Relaxed structures: Si0.4375Ge0.5625/Si0.875Sn0.125 on Si0.5Ge0.5(001)

Each layer is strained to the substrate's lattice, and an alloy is one quasirandom cell.

A superlattice of the two layers (Ge27Si64Sn5), relaxed in r2SCAN:
96
Lattice="7.8362 0 0 0 7.8362 0 0 0 33.4011" pbc="T T T"
Si 7.796 0.003 0.645
Ge 7.823 3.916 0.612
Ge 3.923 4.051 0.728
Ge 3.953 7.71 0.747
Ge 1.922 3.961 2.104
Ge 5.909 3.965 2.12
Ge 1.905 7.8 2.075
Si 5.924 7.794 2.087
Ge 5.882 1.921 3.482
Ge 1.953 1.953 3.506
Si 1.895 5.89 3.511
Si 5.942 5.918 3.497
Ge 3.923 5.892 4.816
Si 3.925 1.948 4.872
Si 7.829 1.927 4.894
Si 7.832 5.913 4.892
Ge 7.807 3.923 6.237
Ge 3.917 0.017 6.281
Ge 3.948 3.904 6.252
Si 0 7.834 6.267
Si 1.928 7.818 7.637
Si 5.907 7.818 7.634
Ge 1.949 3.936 7.665
Si 5.888 3.936 7.66
Ge 5.915 1.951 9.023
Si 1.949 5.915 9.016
Si 5.888 5.886 8.989
Ge 1.922 1.918 9.053
Ge 3.926 1.944 10.436
Ge 3.926 5.894 10.374
Ge 7.829 5.911 10.409
Si 7.828 1.925 10.466
Si 7.808 0.013 11.84
Ge 0.003 3.901 11.814
Ge 3.917 3.933 11.825
Ge 3.95 7.822 11.866
Ge 1.928 7.814 13.242
Si 5.91 7.815 13.237
Ge 1.957 3.937 13.266
Ge 5.882 3.936 13.256
Si 1.938 5.883 14.649
Si 5.904 5.908 14.609
Ge 1.958 1.95 14.693
Ge 5.885 1.921 14.657
Ge 3.937 5.89 16.006
Si 7.823 5.882 15.97
Si 3.934 1.941 16.062
Si 7.827 1.947 16.071
Si 7.815 3.955 17.338
Si 3.93 0.01 17.425
Si 3.945 3.901 17.383
Si 7.832 7.789 17.368
Si 1.943 3.944 18.651
Si 5.901 3.932 18.745
Si 1.941 7.797 18.722
Si 5.904 7.809 18.755
Si 1.839 1.985 19.935
Si 6.004 1.954 20.051
Si 1.973 5.834 20.083
Si 5.871 5.868 20.144
Si 0.063 1.978 21.445
Sn 3.866 1.974 21.443
Si 0.032 5.847 21.436
Si 3.892 5.837 21.503
Si 0.145 7.817 22.729
Si 0.037 3.929 22.838
Si 3.765 7.726 22.876
Si 3.901 3.999 22.985
Sn 5.916 0.064 24.191
Si 5.927 3.867 24.198
Si 1.924 3.953 24.304
Si 1.908 7.79 24.295
Si 1.847 1.957 25.585
Si 6.006 2.088 25.684
Si 1.93 5.87 25.733
Sn 5.877 5.772 25.853
Si 0.037 1.991 27.103
Sn 3.898 1.988 27.109
Si 0.141 5.866 27.226
Si 3.759 5.858 27.248
Si 0.026 0.011 28.481
Si 0.059 3.924 28.528
Si 3.888 7.755 28.613
Si 3.86 4.007 28.673
Si 1.916 0 29.918
Si 5.922 3.959 29.874
Si 5.914 7.801 29.858
Si 1.909 3.926 29.992
Si 5.988 1.956 31.147
Si 1.839 1.94 31.248
Si 1.922 5.902 31.319
Si 5.91 5.887 31.28
Si 7.804 1.924 32.643
Si 3.926 5.891 32.621
Sn 3.941 1.955 32.654
Si 7.822 5.914 32.676
